Relaxed structures: I-42d CdSnAs2(110) on F-43m AlSb(110)

1 cell of CdSnAs2(110) on 2 of AlSb(110), with [1-1-1] along [1-1-2]; the film is strained by +2.9% and +0.7% in the plane and −1.6% along its normal. The learned potential PET-MAD placed the film on the substrate, for up to three pairs of terminations. DFT then relaxed up to 6 Å on each side of the interface, with the rest of the substrate held and the rest of the film rigid, and the same atoms of each slab alone.

The interface (22 Al, 22 As, 11 Cd, 22 Sb and 11 Sn atoms), relaxed in r2SCAN+rVV10:
88
Lattice="4.3594 6.1652 0 -4.3594 6.1652 0 0 0 60.48" pbc="T T F"
Sb -2.184 7.9 7.353
Sb 2.175 7.9 7.353
Al -0.007 0.486 8.164
Al -0.007 6.652 8.164
Al -2.177 9.221 9.681
Al 2.182 9.221 9.681
Sb 0.002 4.606 9.82
Sb 0.002 10.772 9.82
Sb -2.178 7.736 11.934
Sb 2.181 7.736 11.934
Al -0.001 0.02 11.979
Al -0.001 6.186 11.979
Al -2.18 3.083 14.136
Al 2.18 3.083 14.136
Sb 0 4.624 14.136
Sb 0 10.789 14.136
Al 0 0 16.316
Al 0 6.165 16.316
Sb -2.18 7.707 16.316
Sb 2.18 7.707 16.316
Al -2.18 3.083 18.496
Al 2.18 3.083 18.496
Sb 0 4.624 18.496
Sb 0 10.789 18.496
Al 0 0 20.676
Al 0 6.165 20.676
Sb -2.18 7.707 20.676
Sb 2.18 7.707 20.676
Al -2.18 3.083 22.855
Al 2.18 3.083 22.855
Sb 0 4.624 22.855
Sb 0 10.789 22.855
Al -0.005 6.155 25.033
Sb -2.18 7.696 25.004
Sb 2.179 7.697 25.023
Al 0.004 12.315 25.05
Al -2.176 3.087 27.183
Sb 0.013 4.618 27.211
Al -2.183 9.22 27.173
Sb -0.013 10.784 27.249
Sb -2.165 7.731 29.336
Sb 2.167 7.652 29.335
Al -0.074 6.131 29.408
Al -4.285 6.171 29.436
Sn -2.107 3.305 31.512
Cd 2.108 3.271 31.526
As -0.004 4.843 31.466
As 0.006 10.948 31.494
Sn 0.003 0.244 33.602
Cd 0.006 6.364 33.607
As 2.188 7.914 33.621
As -2.18 7.9 33.672
As -0.016 10.99 35.7
Cd -2.17 3.303 35.77
Sn 2.176 3.306 35.758
As 0.021 4.831 35.771
Cd 0.016 0.213 37.865
Sn 0 6.383 37.882
As -2.158 7.914 37.861
As 2.17 7.884 37.896
Sn -2.177 3.301 40
Cd 2.195 3.295 40.018
As -0.008 4.803 39.988
As 0.022 10.996 40.02
Sn 0 0.217 42.143
Cd 0.016 6.379 42.126
As 2.202 7.914 42.122
As -2.189 7.884 42.157
As -0.008 10.968 44.249
Cd -2.164 3.295 44.279
Sn 2.182 3.301 44.261
As 0.022 4.831 44.281
Cd 0.016 0.213 46.387
Sn 0 6.383 46.404
As -2.158 7.914 46.383
As 2.17 7.884 46.418
Sn -2.181 3.297 48.519
Cd 2.2 3.328 48.498
As -0.013 4.833 48.545
As 0.03 11.014 48.53
As -2.114 7.878 50.648
As 2.196 7.892 50.63
Sn 0.036 0.251 50.675
Cd 0.05 6.297 50.803
Cd -2.058 3.747 52.306
Sn 2.104 3.725 52.29
As -0.033 11.156 52.88
As 0.097 4.989 53.138

The strained slab of I-42d CdSnAs2(110) alone (22 As, 11 Cd and 11 Sn atoms), relaxed in r2SCAN+rVV10:
44
Lattice="4.3594 6.1652 0 -4.3594 6.1652 0 0 0 35.84" pbc="T T F"
As -0.061 4.981 6.902
As 0.073 11.151 7.198
Sn -2.062 3.734 7.803
Cd 2.095 3.759 7.757
Cd -0.043 6.265 9.253
Sn -0.001 0.25 9.387
As -2.173 7.898 9.435
As 2.139 7.853 9.388
Sn 2.194 3.3 11.539
As 0.026 4.831 11.527
As -0.015 11.008 11.502
Cd -2.189 3.303 11.552
Cd 0.005 0.209 13.644
As -2.168 7.91 13.641
Sn -0.01 6.379 13.662
As 2.16 7.88 13.675
Sn -2.188 3.297 15.78
Cd 2.185 3.291 15.797
As -0.018 4.799 15.767
As 0.011 10.992 15.8
Sn -0.01 0.213 17.923
Cd 0.005 6.375 17.905
As -2.2 7.88 17.936
As 2.191 7.91 17.902
Sn 2.172 3.297 20.041
As -0.018 10.964 20.028
Cd -2.175 3.291 20.058
As 0.011 4.827 20.061
Cd 0.005 0.209 22.166
Sn -0.01 6.379 22.184
As -2.168 7.91 22.163
As 2.16 7.88 22.197
Sn -2.192 3.293 24.298
Cd 2.189 3.324 24.278
As -0.023 4.829 24.325
As 0.02 11.01 24.31
As -2.124 7.874 26.427
As 2.185 7.888 26.409
Sn 0.025 0.247 26.455
Cd 0.039 6.293 26.583
Cd -2.068 3.742 28.086
Sn 2.093 3.721 28.069
As -0.044 11.152 28.66
As 0.086 4.985 28.917
